Relaxed crystal structures

NaOH (Cmcm), relaxed in r2SCAN+D3:
{"group": "Cmcm", "cell": {"a": 3.36, "b": 10.763, "c": 3.348}, "sites": [["Na", "4c", 0, 0.1592, 0.25], ["O", "4c", 0, 0.3704, 0.25], ["H", "4c", 0, 0.4597, 0.25]]}

NaOH (Pbcm), relaxed in r2SCAN+D3:
{"group": "Pbcm", "cell": {"a": 3.095, "b": 5.876, "c": 6.076}, "sites": [["Na", "4c", 0.1648, 0.25, 0], ["O", "4d", 0.7091, 0.4288, 0.25], ["H", "4d", 0.4473, 0.5181, 0.25]]}

NaOH (R3m), relaxed in r2SCAN+D3:
{"group": "R3m", "cell": {"a": 3.681, "c": 7.33}, "sites": [["Na", "3a", 0, 0, 0], ["O", "3a", 0, 0, 0.4744], ["H", "3a", 0, 0, 0.6054]]}

NaOH (P4mm), relaxed in r2SCAN+D3:
{"group": "P4mm", "cell": {"a": 3.222, "c": 2.964}, "sites": [["Na", "1a", 0, 0, 0], ["O", "1b", 0.5, 0.5, 0.1804], ["H", "1b", 0.5, 0.5, 0.5065]]}

NaF (Pm-3m), relaxed in r2SCAN+D3:
{"group": "Pm-3m", "cell": {"a": 2.771}, "sites": [["Na", "1a", 0, 0, 0], ["F", "1b", 0.5, 0.5, 0.5]]}

NaOH (Ama2), relaxed in r2SCAN+D3:
{"group": "Ama2", "cell": {"a": 6.14, "b": 6.124, "c": 2.93}, "sites": [["Na", "4a", 0, 0, 0], ["O", "4b", 0.25, 0.1887, 0.4983], ["H", "4b", 0.25, 0.2474, 0.8053]]}

NaOH (Amm2), relaxed in r2SCAN+D3:
{"group": "Amm2", "cell": {"a": 3.174, "b": 3.499, "c": 4.997}, "sites": [["Na", "2a", 0, 0, 0], ["O", "2b", 0.5, 0, 0.3526], ["H", "2b", 0.5, 0, 0.546]]}

NaOH (I41md), relaxed in r2SCAN+D3:
{"group": "I4_1md", "cell": {"a": 3.306, "c": 10.078}, "sites": [["Na", "4a", 0, 0, 0], ["O", "4a", 0, 0, 0.4241], ["H", "4a", 0, 0, 0.5202]]}

Na2(OH)2·H2O (Amm2), relaxed in r2SCAN+D3:
{"group": "Amm2", "cell": {"a": 3.277, "b": 3.562, "c": 13.43}, "sites": [["Na", "2a", 0, 0, 0], ["Na", "2a", 0, 0, 0.6925], ["O", "2b", 0.5, 0, 0.138], ["H", "2b", 0.5, 0, 0.2096], ["O", "2b", 0.5, 0, 0.4624], ["H", "2b", 0.5, 0, 0.5343], ["O", "2b", 0.5, 0, 0.8222], ["H", "4e", 0.5, 0.2111, 0.8712]]}

Na2(OH)2·H2O (Cm), relaxed in r2SCAN+D3:
{"group": "Cm", "cell": {"a": 5.665, "b": 3.957, "c": 6.873, "beta": 97.26}, "sites": [["Na", "2a", 0.3459, 0, 0.1756], ["Na", "2a", 0.0979, 0, 0.5376], ["O", "2a", -0.0141, 0, -0.0391], ["O", "2a", 0.7286, 0, 0.3591], ["O", "2a", 0.4769, 0, 0.7191], ["H", "2a", 0.8157, 0, -0.0394], ["H", "2a", 0.6504, 0, 0.4755], ["H", "4b", 0.4833, 0.2001, 0.8136]]}

NaOH (Imm2), relaxed in r2SCAN+D3:
{"group": "Imm2", "cell": {"a": 4.711, "b": 4.071, "c": 2.964}, "sites": [["Na", "2a", 0, 0, 0], ["O", "2b", 0, 0.5, 0.4209], ["H", "2b", 0, 0.5, 0.746]]}
